Relaxed point defects in Nb3AlC2 (P63/mmc)

Each is one defect in a periodic cell, named by the atoms that it adds and removes. Nearby atoms may have rearranged, and its site needn't be the most stable one. Unless it was free, the lattice is the bulk crystal's, which may come from another functional.

One interstitial Ni atom (Al18C36Nb54Ni), relaxed in LDA with the lattice free:
109
Lattice="4.6278 8.0156 0 4.6278 -8.0156 0 0 0 -18.9572" pbc="T T T"
Nb 3.092 -5.327 -18.939
Nb 6.172 0.007 -18.939
Nb 4.624 2.688 -18.939
C 3.086 -1.768 -17.653
C 1.544 0.904 -17.653
C 4.629 6.248 -17.653
C 4.632 -4.438 -17.644
C 6.172 -1.772 -17.644
C 4.625 0.902 -17.642
C 7.719 0.902 -17.642
C 3.083 3.578 -17.644
C 6.172 3.581 -17.642
Nb 4.631 -6.221 -16.43
Nb 3.087 -3.547 -16.43
Nb 6.172 -3.549 -16.434
Nb 1.544 -0.877 -16.436
Nb 4.627 -0.879 -16.43
Nb 7.716 -0.879 -16.43
Nb 3.084 1.794 -16.43
Nb 6.172 1.795 -16.426
Nb 4.628 4.469 -16.43
Al 4.632 -8.004 -14.223
Al 3.089 -5.329 -14.223
Al 6.172 -5.327 -14.223
Al 1.544 -2.655 -14.223
Al 4.632 -2.66 -14.223
Al 7.711 -2.66 -14.223
Al 3.083 0.012 -14.223
Al 6.172 0.01 -14.223
Al 4.626 2.687 -14.223
Nb 4.631 -6.221 -12.015
Nb 3.087 -3.547 -12.015
Nb 6.172 -3.549 -12.012
Nb 1.544 -0.877 -12.009
Nb 4.627 -0.879 -12.015
Nb 7.716 -0.879 -12.015
Nb 3.084 1.794 -12.015
Nb 6.172 1.795 -12.019
Nb 4.628 4.469 -12.015
C 4.632 -4.438 -10.801
C 3.086 -1.768 -10.793
C 6.172 -1.772 -10.801
C 1.544 0.904 -10.793
C 4.625 0.902 -10.804
C 7.719 0.902 -10.804
C 3.083 3.578 -10.801
C 6.172 3.581 -10.804
C 4.629 6.248 -10.793
Nb 4.631 -8.004 -9.481
Nb 3.092 -5.327 -9.507
Nb 6.172 -5.331 -9.486
Nb 1.544 -2.656 -9.481
Nb 4.628 -2.658 -9.486
Nb 7.715 -2.658 -9.486
Nb 3.084 0.012 -9.481
Nb 6.172 0.007 -9.507
Nb 4.624 2.688 -9.507
C 4.636 -6.222 -8.179
C 3.089 -3.542 -8.179
C 6.172 -3.549 -8.167
C 1.544 -0.877 -8.168
C 4.624 -0.883 -8.179
C 7.719 -0.883 -8.179
C 3.079 1.794 -8.179
C 6.172 1.795 -8.226
C 4.626 4.473 -8.179
Nb 4.622 -4.443 -6.956
Nb 6.172 -1.76 -6.956
Nb 4.654 0.919 -7.008
Nb 7.689 0.919 -7.008
Nb 6.172 3.547 -7.008
Nb 3.093 3.572 -6.956
Nb 3.074 -1.761 -6.931
Nb 1.544 0.89 -6.932
Nb 4.641 6.255 -6.932
Al 6.172 -5.296 -4.744
Al 4.659 -2.676 -4.744
Al 7.684 -2.676 -4.744
Ni 1.544 -0.877 -4.744
Al 6.172 0.026 -4.744
Al 3.418 0.205 -4.744
Al 8.925 0.205 -4.744
Al 4.64 2.679 -4.744
Al 7.703 2.679 -4.744
Al 6.172 4.974 -4.744
Nb 3.074 -1.761 -2.557
Nb 1.544 0.89 -2.557
Nb 4.641 6.255 -2.557
Nb 4.622 -4.443 -2.533
Nb 6.172 -1.76 -2.533
Nb 4.654 0.919 -2.48
Nb 7.689 0.919 -2.48
Nb 6.172 3.547 -2.48
Nb 3.093 3.572 -2.533
C 4.636 -6.222 -1.31
C 3.089 -3.542 -1.31
C 6.172 -3.549 -1.321
C 1.544 -0.877 -1.321
C 4.624 -0.883 -1.31
C 7.719 -0.883 -1.31
C 3.079 1.794 -1.31
C 6.172 1.795 -1.263
C 4.626 4.473 -1.31
Nb 4.631 -8.004 -0.007
Nb 6.172 -5.331 -0.003
Nb 1.544 -2.656 -0.007
Nb 4.628 -2.658 -0.003
Nb 7.715 -2.658 -0.003
Nb 3.084 0.012 -0.007
